Relaxed point defects in SrBa3As4Li4 (P-3m1)

Each is one defect in a periodic cell, named by the atoms that it adds and removes. Nearby atoms may have rearranged, and its site needn't be the most stable one. Unless it was free, the lattice is the bulk crystal's, which may come from another functional.

One interstitial Ba atom (As28Ba22Li28Sr7, charge +1, atomic moments summing to 0.3 μB), loosely relaxed in r2SCAN:
85
Lattice="9.1895 7.9583 0 -2.2974 11.9375 0 0 0 17.3404" pbc="T T T"
Li 0.001 13.251 0.479
As -0.005 10.566 1.612
As -0.019 2.66 1.771
Li 2.303 9.26 1.831
As 2.32 14.584 1.779
Li -0.028 5.328 1.921
Li 4.608 5.297 1.871
Li 6.894 9.267 1.898
Li 4.625 13.251 1.915
Li 6.888 17.194 1.85
As 6.853 6.578 2.002
As 2.297 6.674 2.016
As 4.646 10.567 2.011
As 6.889 14.58 2.03
Ba -0.008 13.19 3.3
Ba -0.02 8.111 4.223
Ba 6.957 11.918 4.242
Ba 4.543 15.836 4.237
Ba 4.615 7.947 4.279
Ba 2.28 4.388 4.394
Ba 8.827 7.672 4.421
Ba 2.67 11.649 4.424
Li -0.006 10.682 6.344
Li 0.017 2.647 6.47
As 4.582 5.312 6.508
As -0.007 5.353 6.481
As 6.901 9.27 6.525
As 4.624 13.24 6.49
As -0.004 13.32 6.532
Li 2.274 14.576 6.469
Li 6.889 14.585 6.465
As 6.837 17.202 6.527
Li 2.279 6.715 6.647
As 2.326 9.274 6.555
Li 6.814 6.57 6.682
Li 4.683 10.57 6.684
Ba -0.038 7.998 8.725
Ba -2.274 11.936 8.738
Ba 2.276 11.943 8.738
Ba 6.937 11.962 8.74
Ba 4.589 15.86 8.744
Ba 2.289 3.989 8.752
Ba 4.596 7.953 8.779
As 0.011 2.651 10.922
Li 4.595 5.287 10.931
As 2.292 6.636 10.926
As 6.896 6.618 10.919
Li 2.293 9.292 10.924
Li 6.914 9.28 10.924
As -0.004 10.618 10.929
As 4.604 10.612 10.915
Li 0.002 13.264 10.933
As 2.29 14.577 10.924
As 6.893 14.586 10.946
Li 0.016 5.328 10.958
Li 4.605 13.235 10.953
Li 6.873 17.239 10.952
Ba -0.011 8.009 13.141
Ba 4.598 7.95 13.091
Ba 6.946 11.914 13.134
Ba 4.558 15.869 13.136
Ba 2.297 3.951 13.158
Ba -2.271 11.938 13.163
Ba 2.275 11.939 13.161
As 0.005 5.315 15.342
Li 6.838 6.592 15.306
Li 2.305 6.675 15.307
As 2.329 9.27 15.344
As 6.886 9.256 15.344
Li 4.645 10.566 15.302
As 4.619 13.237 15.347
As 6.864 17.215 15.338
As 4.584 5.309 15.355
As 0.002 13.261 15.355
Li 6.889 14.575 15.37
Li 0.023 2.629 15.637
Li 2.266 14.571 15.633
Li 0.001 10.629 15.699
Sr 2.286 4.221 17.321
Sr 8.963 7.814 17.298
Sr -0.009 7.89 17.288
Sr 4.605 7.943 17.313
Sr 2.531 11.802 17.296
Sr 6.868 11.948 17.316
Sr 4.628 15.903 17.305

One interstitial Sr atom (As28Ba21Li28Sr8, charge +2), relaxed in r2SCAN:
85
Lattice="9.1895 7.9583 0 -2.2974 11.9375 0 0 0 17.3404" pbc="T T T"
Li 0.005 13.283 0.469
As 0.019 2.635 1.827
As -0.003 10.606 1.841
As 2.284 14.569 1.834
Li -0.022 5.316 1.899
Li 4.597 5.297 1.885
Li 2.303 9.273 1.892
Li 6.894 9.27 1.875
Li 4.625 13.257 1.883
Li 6.887 17.199 1.893
As 6.845 6.584 2.013
As 2.289 6.681 2.021
As 4.65 10.579 2.013
As 6.89 14.579 2.032
Sr -0.004 13.246 3.201
Ba -0.032 8.013 4.24
Ba 6.96 11.918 4.242
Ba 4.556 15.851 4.24
Ba 4.598 7.949 4.28
Ba 2.297 4.373 4.385
Ba 8.836 7.738 4.389
Ba 2.654 11.729 4.392
As -0.003 13.251 6.262
Li 0.018 2.636 6.435
Li -0.007 10.624 6.427
Li 2.276 14.568 6.44
As -0.001 5.331 6.479
As 4.582 5.301 6.513
As 2.305 9.284 6.514
As 6.892 9.267 6.519
As 4.63 13.243 6.488
Li 6.892 14.584 6.485
As 6.859 17.215 6.485
Li 6.818 6.568 6.671
Li 2.28 6.711 6.66
Li 4.671 10.571 6.68
Ba 2.293 3.964 8.745
Ba -0.039 7.974 8.741
Ba -2.286 11.928 8.742
Ba 2.287 11.937 8.745
Ba 6.937 11.953 8.746
Ba 4.593 15.862 8.743
Ba 4.59 7.945 8.779
As 0.015 2.639 10.906
Li 4.598 5.281 10.925
As 2.293 6.621 10.913
As 6.898 6.617 10.906
Li 2.29 9.281 10.926
Li 6.908 9.278 10.919
As -0.004 10.614 10.906
As 4.599 10.607 10.904
Li 4.609 13.235 10.944
As 2.291 14.569 10.905
As 6.894 14.58 10.944
Li 6.874 17.233 10.948
Li 0.016 5.313 10.953
Li 0.004 13.254 10.961
Ba 4.599 7.946 13.098
Ba -0.018 7.991 13.139
Ba 6.943 11.92 13.14
Ba 4.565 15.869 13.14
Ba 2.299 3.955 13.152
Ba -2.287 11.931 13.156
Ba 2.292 11.935 13.153
Li 6.841 6.596 15.33
Li 2.299 6.682 15.309
Li 4.644 10.571 15.328
As 0.005 5.318 15.366
As 4.584 5.308 15.363
As 2.317 9.278 15.36
As 6.89 9.257 15.361
As 0.003 13.249 15.354
As 4.616 13.239 15.375
Li 6.892 14.58 15.407
As 6.872 17.221 15.371
Li 0.029 2.625 15.612
Li -0.001 10.63 15.594
Li 2.265 14.566 15.608
Sr 2.289 4.236 17.32
Sr 8.979 7.814 17.319
Sr -0.004 7.932 17.316
Sr 4.595 7.947 17.321
Sr 2.514 11.8 17.317
Sr 6.885 11.94 17.32
Sr 4.614 15.908 17.317

One interstitial Sr atom (As28Ba21Li28Sr8, charge +1, atomic moments summing to 0.3 μB), relaxed in r2SCAN:
85
Lattice="9.1895 7.9583 0 -2.2974 11.9375 0 0 0 17.3404" pbc="T T T"
Li 0.004 13.268 0.498
As -0.003 10.604 1.724
As 0.028 2.629 1.845
As 2.271 14.557 1.848
Li -0.023 5.322 1.926
Li 4.6 5.292 1.892
Li 2.308 9.263 1.872
Li 6.9 9.26 1.913
Li 4.62 13.246 1.92
Li 6.883 17.191 1.877
As 6.85 6.57 2
As 2.296 6.675 2.011
As 4.648 10.566 2.009
As 6.886 14.572 2.022
Sr -0.001 13.193 3.257
Ba -0.021 8.077 4.233
Ba 6.944 11.916 4.249
Ba 4.548 15.841 4.247
Ba 4.624 7.948 4.281
Ba 2.279 4.36 4.377
Ba 8.874 7.694 4.395
Ba 2.618 11.68 4.397
Li -0.005 10.669 6.332
Li 0.016 2.644 6.422
As -0.003 13.315 6.368
Li 2.273 14.576 6.421
As -0.003 5.347 6.488
As 4.581 5.312 6.512
As 2.319 9.283 6.543
As 6.902 9.271 6.526
As 4.62 13.243 6.496
Li 6.888 14.585 6.469
As 6.846 17.213 6.516
Li 2.283 6.711 6.631
Li 6.82 6.577 6.65
Li 4.675 10.575 6.655
Ba 2.289 3.978 8.728
Ba -0.034 7.994 8.716
Ba -2.275 11.943 8.718
Ba 2.276 11.95 8.719
Ba 6.937 11.955 8.725
Ba 4.585 15.866 8.729
Ba 4.598 7.954 8.765
As 0.014 2.647 10.919
Li 0.016 5.321 10.943
Li 4.596 5.286 10.921
As 2.293 6.629 10.922
As 6.899 6.62 10.916
Li 2.293 9.29 10.919
Li 6.912 9.281 10.915
As -0.004 10.62 10.921
As 4.6 10.613 10.913
Li 4.606 13.238 10.938
As 2.289 14.575 10.918
As 6.893 14.585 10.943
Li 6.875 17.239 10.939
Li 0.002 13.261 10.95
Ba -0.015 7.998 13.143
Ba 4.599 7.95 13.099
Ba 6.942 11.918 13.143
Ba 4.565 15.87 13.143
Ba 2.296 3.956 13.157
Ba -2.282 11.933 13.16
Ba 2.286 11.935 13.158
Li 6.841 6.591 15.337
Li 2.3 6.676 15.327
Li 4.645 10.568 15.333
As 0.005 5.314 15.361
As 4.583 5.304 15.361
As 2.322 9.273 15.351
As 6.891 9.254 15.358
As 4.616 13.235 15.367
As 0.002 13.256 15.368
Li 6.89 14.574 15.413
As 6.868 17.216 15.357
Li 0.026 2.624 15.613
Li 0 10.63 15.63
Li 2.265 14.564 15.612
Sr 2.287 4.216 17.33
Sr 8.983 7.811 17.318
Sr -0.005 7.919 17.312
Sr 4.603 7.941 17.325
Sr 2.512 11.799 17.316
Sr 6.885 11.932 17.334
Sr 4.609 15.894 17.324

As in place of one Li atom (As29Ba21Li27Sr7, charge -2), loosely relaxed in r2SCAN:
84
Lattice="9.1895 7.9583 0 -2.2974 11.9375 0 0 0 17.3404" pbc="T T T"
Sr 2.305 3.99 0.016
Sr 4.595 7.932 0.008
Sr -0.012 7.957 0.001
Sr 6.878 11.95 0.015
Sr 2.319 11.956 0.006
Sr 4.574 15.909 0.022
As -0.003 2.653 1.851
Li -0.006 5.313 1.886
As 6.863 6.62 1.945
Li 2.303 9.286 1.853
Li 6.889 9.286 1.877
As 0.014 10.629 1.908
Li 0.006 13.272 1.87
Li 6.891 17.258 1.895
Li 4.543 5.282 1.992
As 2.273 6.631 1.951
As 4.611 10.606 1.952
Li 4.642 13.245 1.987
As 2.296 14.587 1.983
As 6.892 14.6 1.97
Ba 9.173 7.944 4.181
Ba 0.003 8.014 4.202
Ba 4.557 7.958 4.206
Ba 2.332 11.927 4.186
Ba 4.597 15.924 4.22
Ba 2.093 3.889 4.365
Ba 7.109 11.852 4.368
As 0.091 2.059 6.44
As 4.55 5.3 6.44
As 0.005 5.704 6.438
Li 6.816 6.638 6.444
Li 2.308 6.736 6.444
As 6.588 9.222 6.439
As 2.272 9.35 6.443
Li -0.004 10.617 6.443
Li 4.504 10.687 6.445
As 0.299 13.186 6.439
As 4.681 13.297 6.441
Li 2.411 14.635 6.444
Li 6.89 14.719 6.442
As 6.831 17.327 6.44
Ba 2.095 3.89 8.507
Ba 7.11 11.853 8.504
Ba 0.001 8.014 8.676
Ba 4.561 7.953 8.677
Ba 9.175 7.951 8.692
Ba 2.336 11.933 8.696
Ba 4.596 15.922 8.67
Li 4.529 5.275 10.811
Li 4.658 13.235 10.813
Li -0.007 5.316 10.894
As 2.27 6.629 10.914
As 6.865 6.621 10.922
Li 2.305 9.284 10.908
Li 6.893 9.285 10.894
As 4.617 10.603 10.912
Li 0.009 13.275 10.9
As 2.297 14.585 10.886
As 6.896 14.6 10.899
Li 6.896 17.267 10.887
As -0.001 2.653 11.004
As 0.017 10.631 10.954
Ba -0.001 0.005 13.129
Ba 2.292 3.984 13.109
Ba 4.594 7.939 13.109
Ba -0.008 7.963 13.12
Ba 2.313 11.946 13.111
Ba 6.89 11.939 13.112
Ba 4.581 15.911 13.091
As -0.006 5.316 15.356
As 4.593 5.301 15.351
As 2.301 9.283 15.364
As 6.884 9.278 15.358
As 0.009 13.266 15.358
As 4.591 13.268 15.355
Li 2.289 14.595 15.442
As 6.886 17.239 15.36
Li -0.005 2.662 15.501
Li 2.287 6.635 15.458
Li 6.886 6.622 15.451
Li 0.007 10.618 15.472
Li 4.595 10.601 15.461
Li 6.879 14.597 15.45
Sr 9.184 7.954 17.335

As in place of one Li atom (As29Ba21Li27Sr7, charge -1, atomic moments summing to 0.5 μB), loosely relaxed in r2SCAN:
84
Lattice="9.1895 7.9583 0 -2.2974 11.9375 0 0 0 17.3404" pbc="T T T"
Sr 4.594 7.934 -0.001
Sr 4.581 15.911 0.013
Li -0.003 5.316 1.848
Li 2.3 9.283 1.849
Li 0.004 13.266 1.844
As -0.003 2.655 1.852
Li 6.888 9.283 1.85
As 0.005 10.626 1.937
Li 6.89 17.257 1.9
Li 4.565 5.286 1.955
As 2.283 6.627 1.96
As 6.877 6.628 1.965
As 4.607 10.608 1.967
Li 4.626 13.253 1.952
As 2.293 14.587 1.988
As 6.891 14.594 1.973
Ba -0.011 0.054 4.207
Ba 4.561 7.949 4.2
Ba -0.001 7.999 4.203
Ba 2.322 11.917 4.184
Ba 4.598 15.926 4.219
Ba 2.137 3.918 4.295
Ba 7.059 11.875 4.298
As 0.053 2.26 6.433
As 4.564 5.301 6.441
As 0.001 5.619 6.438
Li 6.85 6.611 6.444
Li 2.314 6.695 6.443
As 6.675 9.212 6.439
As 2.283 9.32 6.444
Li -0.005 10.589 6.444
Li 4.537 10.675 6.444
As 0.213 13.173 6.441
As 4.645 13.276 6.44
Li 2.372 14.634 6.44
Li 6.874 14.676 6.442
As 6.854 17.31 6.442
Ba 2.14 3.919 8.582
Ba 7.057 11.877 8.581
Ba -0.008 0.055 8.668
Ba 4.565 7.943 8.682
Ba -0.003 7.998 8.676
Ba 2.328 11.924 8.699
Ba 4.595 15.923 8.671
Li 4.554 5.28 10.845
Li 4.64 13.244 10.847
Li -0.003 5.319 10.921
As 2.281 6.626 10.906
As 6.879 6.628 10.904
Li 2.3 9.281 10.907
Li 6.89 9.281 10.917
As 0.007 10.627 10.926
As 4.611 10.605 10.896
Li 0.008 13.269 10.922
As 2.294 14.584 10.883
As 6.895 14.594 10.895
Li 6.894 17.265 10.878
As -0.002 2.653 11.004
Ba 0.001 0.003 13.141
Ba 2.292 3.981 13.129
Ba 4.59 7.943 13.12
Ba -0.005 7.966 13.127
Ba 2.308 11.938 13.122
Ba 6.891 11.935 13.134
Ba 4.587 15.913 13.103
As -0.005 5.316 15.362
As 4.594 5.301 15.354
As 2.3 9.283 15.366
As 6.883 9.275 15.361
As 0.01 13.263 15.362
As 4.591 13.267 15.357
Li 2.293 14.592 15.437
As 6.887 17.239 15.362
Li -0.005 2.659 15.502
Li 2.288 6.635 15.457
Li 6.886 6.621 15.45
Li 0.007 10.616 15.471
Li 4.592 10.599 15.457
Li 6.881 14.597 15.45
Sr 2.31 3.987 17.336
Sr -0.012 7.963 17.336
Sr 6.877 11.946 17.334
Sr 2.315 11.95 17.337
Sr 6.887 19.887 17.328

As in place of one Ba atom (As29Ba20Li28Sr7, charge -1), loosely relaxed in r2SCAN:
84
Lattice="9.1895 7.9583 0 -2.2974 11.9375 0 0 0 17.3404" pbc="T T T"
Sr 0.016 7.892 0.002
Sr 2.299 11.898 0.012
Sr 6.914 11.907 0.003
Sr 6.898 19.851 0.002
Li 4.62 5.263 1.853
Li 2.309 9.245 1.911
Li 6.897 9.243 1.878
Li 0.012 13.234 1.91
Li 4.579 13.231 1.943
Li 6.907 17.192 1.895
As 0.006 2.626 2.033
Li 0.018 5.308 1.997
As 2.322 6.61 2.007
As 6.904 6.593 1.983
As 0.005 10.583 1.969
As 4.594 10.57 2.03
As 2.298 14.55 2.004
As 6.896 14.56 2.003
Ba 2.359 4.027 4.201
Ba -2.267 11.87 4.248
Ba 6.879 11.974 4.183
Ba 4.635 7.879 4.263
Ba 0.036 8.071 4.35
Ba 2.254 11.836 4.314
Ba 4.587 15.925 4.288
Li 0.016 2.841 6.314
As 0.01 5.368 6.376
As -0.058 13.311 6.426
Li 6.877 14.549 6.443
As 4.629 5.286 6.519
Li 2.315 6.624 6.509
As 2.433 9.224 6.494
As 7.027 9.256 6.479
Li 4.655 10.609 6.544
As 4.593 13.219 6.462
As 6.857 17.138 6.453
Li 2.348 14.63 6.609
Li 7.106 6.673 6.764
Li -0.779 11.017 7.234
As 0.001 1.316 8.185
Ba 2.202 3.955 8.668
Ba 4.605 7.876 8.715
Ba -0.091 7.965 8.749
Ba 2.31 11.85 8.664
Ba 7.005 11.894 8.681
Ba 4.728 15.914 8.822
Li 6.815 18.975 9.719
Li 6.977 9.136 10.728
Li -0.075 13.12 10.691
As 0.065 10.578 10.842
As 2.29 14.523 10.845
Li 4.557 5.231 10.869
As 2.261 6.56 10.917
Li 2.31 9.217 10.871
As 4.61 10.52 10.858
Li 4.606 13.134 10.852
As 6.903 14.364 10.923
As 0.005 2.525 10.975
Li 0.005 5.218 10.968
As 6.801 6.587 10.954
Ba -0.112 7.95 13.015
Ba 4.682 15.877 13.027
Ba 2.327 3.865 13.105
Ba 4.602 7.905 13.103
Ba 6.864 11.806 13.114
Ba 2.27 11.889 13.082
Ba 6.896 19.713 13.078
As -0.001 5.238 15.329
Li 2.274 6.586 15.342
Li -0.006 2.575 15.388
As 4.593 5.24 15.363
As 2.289 9.235 15.359
As 6.892 9.215 15.407
Li 4.582 10.558 15.448
As 0.001 13.203 15.373
As 4.6 13.203 15.364
Li 2.315 14.54 15.43
Li 6.898 14.524 15.41
As 6.896 17.177 15.4
Li 6.881 6.563 15.454
Li 0.008 10.55 15.475
Sr 2.28 3.946 17.329
Sr 4.576 7.904 17.332
Sr 4.611 15.85 17.338

As in place of one Ba atom (As29Ba20Li28Sr7, charge -3), relaxed in r2SCAN:
84
Lattice="9.1895 7.9583 0 -2.2974 11.9375 0 0 0 17.3404" pbc="T T T"
Sr 2.327 3.988 -0.001
Sr 0.022 7.99 0.008
Sr 4.667 7.965 0.01
Sr 2.323 11.945 0.008
Sr 6.915 11.903 0.017
Sr 4.646 15.968 0.015
Sr 6.883 19.885 0.016
Li 0.032 5.315 1.85
Li 4.609 5.3 1.918
As 2.328 6.627 1.946
Li 2.343 9.284 1.879
Li 0.021 13.265 1.886
Li 4.616 13.278 1.895
As 6.922 14.593 1.916
As 0.032 2.66 1.964
As 6.91 6.632 1.979
As 0.037 10.619 1.973
As 4.604 10.624 1.974
As 2.309 14.593 1.976
Li 6.933 17.235 2.048
Li 6.911 9.291 2.081
Ba 6.939 11.997 4.238
Ba 2.279 3.959 4.303
Ba 0.089 7.946 4.263
Ba 4.604 7.918 4.288
Ba -2.273 11.928 4.285
Ba 2.283 11.926 4.291
Ba 4.585 15.936 4.271
As 6.829 9.367 6.121
As 6.953 17.119 6.14
Li 4.574 10.631 6.438
As 0.039 5.261 6.521
As 4.604 5.301 6.471
As 2.301 9.296 6.506
As 0.048 13.276 6.487
As 4.609 13.273 6.476
Li 2.338 14.612 6.531
Li 6.911 14.556 6.464
Li -0.003 2.427 6.64
Li 2.319 6.601 6.604
Li 7.154 6.777 6.737
Li -0.194 10.697 6.673
Ba 6.95 11.814 8.648
Ba 4.72 7.947 8.677
Ba -0.029 8.014 8.667
Ba 4.686 16.064 8.676
Ba 2.332 3.859 8.81
Ba 2.248 12 8.771
As 7.849 7.261 9.205
Li -1.414 12.441 9.662
Li 7.096 9.203 10.733
Li 6.924 17.513 10.671
Li 2.365 9.256 10.846
Li 4.697 13.307 10.784
As 6.938 14.631 10.84
Li 0.022 5.355 10.871
As 2.336 6.625 10.9
As 4.646 10.613 10.878
As 2.483 14.672 10.901
As 0.002 2.778 11.003
Li 4.606 5.305 10.984
As 0.12 10.547 10.964
As 6.817 6.611 11.347
Ba -2.14 12.018 13.026
Ba 2.267 12.035 13.007
Ba 2.352 3.911 13.057
Ba -0.004 7.981 13.083
Ba 6.92 11.923 13.085
Ba 4.7 15.846 13.147
Ba 4.555 8.044 13.166
Li 6.947 6.658 15.293
Li 0.028 2.663 15.439
As 0.038 5.306 15.375
As 4.641 5.321 15.351
Li 2.316 6.638 15.446
As 2.32 9.309 15.388
As 6.925 9.303 15.369
Li 0.035 10.634 15.438
As 0.039 13.277 15.402
As 4.624 13.269 15.393
As 6.945 17.26 15.372
Li 4.602 10.646 15.45
Li 2.342 14.608 15.475
Li 6.939 14.573 15.529

As in place of one Ba atom (As29Ba20Li28Sr7, charge -5), relaxed in r2SCAN:
84
Lattice="9.1895 7.9583 0 -2.2974 11.9375 0 0 0 17.3404" pbc="T T T"
Sr 0.024 7.929 0
Sr 4.641 7.959 0.01
Sr 2.279 11.943 0.008
Sr 4.604 15.886 0.006
Li 4.579 5.264 1.776
Li 6.913 17.237 1.809
Li 0.009 5.331 1.891
As 2.296 6.63 1.942
As 6.902 6.601 1.94
Li 2.325 9.256 1.871
As 0.015 10.592 1.931
As 4.586 10.606 1.888
Li 4.615 13.256 1.897
As 0.007 2.65 1.994
As 2.321 14.583 1.957
As 6.901 14.612 1.978
Li 0.042 13.262 2.108
Li 6.852 9.271 2.261
Ba -2.246 11.858 4.218
Ba 6.938 12.027 4.217
Ba 2.287 4.019 4.25
Ba 4.582 7.751 4.316
Ba 2.334 11.809 4.269
Ba 4.589 16.023 4.339
Ba 0.037 8.068 4.395
As 6.776 9.368 5.835
As 0.165 13.311 6.017
Li 4.626 10.582 6.369
Li 2.329 14.563 6.424
Li -0.013 2.321 6.531
As -0.001 5.289 6.468
As 2.428 9.152 6.518
As 4.612 13.232 6.459
Li 6.891 14.528 6.548
As 6.897 17.172 6.487
As 4.523 5.188 6.574
Li 2.298 6.53 6.691
Li 7.771 7.365 7.134
Li -0.995 11.426 7.339
Ba 4.818 7.913 8.617
Ba 2.187 11.847 8.577
As -0.175 1.05 8.709
Ba 2.107 3.652 8.673
Ba -0.08 7.958 8.748
Ba 7.043 11.666 8.656
Ba 4.654 15.936 8.699
Li 6.819 18.691 9.833
Li -0.588 12.976 10.566
Li 7.336 9.071 10.666
Li 4.604 13.128 10.682
Li 4.541 5.214 10.754
As 2.284 6.545 10.847
Li 2.337 9.183 10.811
As 4.581 10.512 10.786
As 6.893 14.361 10.841
As 2.32 14.495 10.794
As 0.089 10.49 10.952
Li 0.005 5.198 11.053
As 6.768 6.503 11.054
As 0.01 2.726 11.698
Ba -0.089 7.903 13.036
Ba 2.229 11.923 13.005
Ba 4.694 15.844 12.989
Ba 2.478 3.935 13.092
Ba 4.622 7.937 13.052
Ba 6.716 11.874 13.095
Ba 6.883 19.702 13.113
Li -0.001 2.671 14.891
As 2.289 9.255 15.335
As 0.003 5.307 15.429
As 4.611 5.273 15.429
Li 2.307 6.606 15.434
Li 6.886 6.577 15.445
As 6.873 9.231 15.356
As 0.021 13.219 15.361
As 4.582 13.242 15.402
As 6.898 17.194 15.416
Li 0.002 10.576 15.479
Li 4.549 10.587 15.498
Li 6.896 14.535 15.5
Li 2.321 14.566 15.471
Sr -0.02 0.106 17.332
Sr 2.227 3.901 17.306
Sr 6.954 11.829 17.321

As in place of one Ba atom (As29Ba20Li28Sr7, charge -2, atomic moments summing to 0.5 μB), loosely relaxed in r2SCAN:
84
Lattice="9.1895 7.9583 0 -2.2974 11.9375 0 0 0 17.3404" pbc="T T T"
Sr 2.331 3.992 0.008
Sr 0.036 7.981 0.014
Sr 4.648 7.965 0.012
Sr -2.283 11.936 0.016
Sr 6.916 11.925 0.022
Sr 2.329 11.951 0.015
Sr 4.635 15.953 0.02
Li 0.03 5.315 1.874
Li 4.611 5.305 1.94
Li 2.341 9.289 1.894
Li 0.022 13.267 1.897
Li 4.62 13.275 1.92
As 0.027 2.658 1.973
As 2.326 6.632 1.971
As 6.915 6.639 1.988
Li 6.918 9.29 1.998
As 0.035 10.62 1.981
As 4.615 10.622 1.987
As 2.314 14.596 1.985
As 6.922 14.598 1.953
Li 6.935 17.246 1.983
Ba 6.938 11.969 4.25
Ba 2.273 3.954 4.295
Ba 4.592 7.942 4.271
Ba 0.071 7.962 4.261
Ba -2.267 11.936 4.303
Ba 2.279 11.924 4.291
Ba 4.598 15.924 4.253
As 6.938 17.147 6.247
As 6.831 9.349 6.254
As 0.031 5.263 6.515
As 4.604 5.302 6.456
As 2.296 9.295 6.51
Li 4.56 10.637 6.481
As 0.046 13.276 6.492
As 4.607 13.273 6.473
Li 2.324 14.606 6.494
Li 6.913 14.558 6.464
Li 2.309 6.596 6.555
Li 0.004 2.441 6.683
Li 7.045 6.718 6.697
Li -0.17 10.701 6.693
Ba 4.65 15.986 8.647
Ba 4.66 7.939 8.656
Ba 0.001 7.997 8.669
Ba 6.937 11.885 8.66
Ba 2.33 3.856 8.8
Ba 2.241 12.008 8.782
As 7.889 7.22 9.081
Li -1.39 12.44 9.642
Li 7.088 9.252 10.714
Li 6.968 17.446 10.686
Li 4.692 13.308 10.829
Li 0.024 5.352 10.88
As 2.343 6.62 10.906
Li 2.362 9.258 10.861
As 4.649 10.607 10.876
As 6.936 14.642 10.854
As 2.484 14.679 10.911
As -0.006 2.759 10.97
Li 4.604 5.305 10.952
As 0.107 10.55 10.952
As 6.84 6.635 11.208
Ba 2.348 3.893 13.048
Ba -2.115 12.033 13.046
Ba 2.263 12.026 13.016
Ba 0.009 7.983 13.093
Ba 6.93 11.929 13.092
Ba 4.699 15.868 13.148
Ba 4.577 8.04 13.156
As 4.644 5.324 15.339
Li 6.95 6.66 15.348
As 0.04 5.309 15.376
Li 2.321 6.633 15.428
As 2.331 9.307 15.372
As 6.929 9.301 15.366
Li 4.608 10.648 15.446
As 0.042 13.28 15.401
As 4.628 13.277 15.378
As 6.944 17.265 15.374
Li 0.031 2.671 15.46
Li 0.042 10.631 15.452
Li 2.339 14.608 15.464
Li 6.942 14.585 15.512

As in place of one Sr atom (As29Ba21Li28Sr6, charge +1), relaxed in r2SCAN:
84
Lattice="9.1895 7.9583 0 -2.2974 11.9375 0 0 0 17.3404" pbc="T T T"
Sr 4.48 7.876 0.031
Sr 2.399 11.852 0.04
Sr 6.898 12.006 0.002
Sr -0.041 7.886 0.058
Sr 4.679 15.835 0.099
Li 6.892 18.223 0.874
Li 6.908 9.14 1.609
Li 0.002 13.14 1.615
As 0.01 2.559 1.755
Li 4.581 5.237 1.826
Li -0.008 5.287 1.949
As 6.803 6.591 1.895
Li 2.308 9.231 1.906
As 4.627 10.545 1.934
As 0.091 10.577 1.882
Li 4.597 13.178 1.948
As 2.283 14.539 1.909
As 2.262 6.57 2.022
As 6.899 14.419 2.012
Ba -0.087 7.973 4.149
Ba 4.668 15.926 4.136
Ba 6.896 19.742 4.082
Ba 2.382 3.92 4.229
Ba 4.614 7.918 4.192
Ba 2.262 11.903 4.196
Ba 6.837 11.852 4.243
Li -0.001 2.588 6.411
As -0.001 5.248 6.379
As 4.595 5.263 6.422
Li 2.275 6.614 6.358
Li 6.892 6.595 6.441
As 6.901 9.237 6.427
As 2.285 9.257 6.431
Li -0.009 10.583 6.444
Li 4.574 10.57 6.431
As -0.008 13.228 6.407
As 4.604 13.223 6.411
Li 2.327 14.553 6.418
Li 6.894 14.552 6.405
As 6.889 17.219 6.443
Ba 2.294 3.957 8.648
Ba 4.589 7.926 8.642
Ba 0.009 7.925 8.65
Ba 2.292 11.913 8.661
Ba 6.898 11.92 8.661
Ba 4.601 15.882 8.653
Ba 6.895 19.866 8.657
Li 4.626 5.282 10.861
As 2.325 6.626 10.936
As 6.903 6.619 10.916
Li 2.304 9.256 10.908
Li 6.91 9.263 10.896
As -0.004 10.6 10.913
Li -0.01 13.241 10.903
Li 4.573 13.278 10.924
As 2.287 14.567 10.927
As 6.893 14.585 10.914
Li 6.891 17.205 10.864
As 0.001 2.633 10.988
Li 0.017 5.323 10.957
As 4.592 10.592 10.955
Ba 2.352 4.023 13.08
Ba 4.635 7.891 13.138
Ba 6.863 12.015 13.057
Ba -0.004 8.053 13.198
Ba 2.285 11.874 13.155
Ba 4.561 15.973 13.223
Ba 6.896 19.763 13.173
Li -0.011 2.838 15.184
As -0.008 5.352 15.32
As 4.583 5.312 15.419
Li 2.28 6.654 15.379
As 2.368 9.284 15.38
As 4.557 13.245 15.361
Li 6.878 14.576 15.414
As 6.89 17.167 15.472
As 7.09 9.33 15.569
Li 4.619 10.632 15.573
As -0.198 13.322 15.574
Li 2.31 14.645 15.713
Li 7.198 6.756 16.111
Li -0.357 10.775 16.145
As 0.012 0.961 17.091
Sr 2.262 4.081 17.326
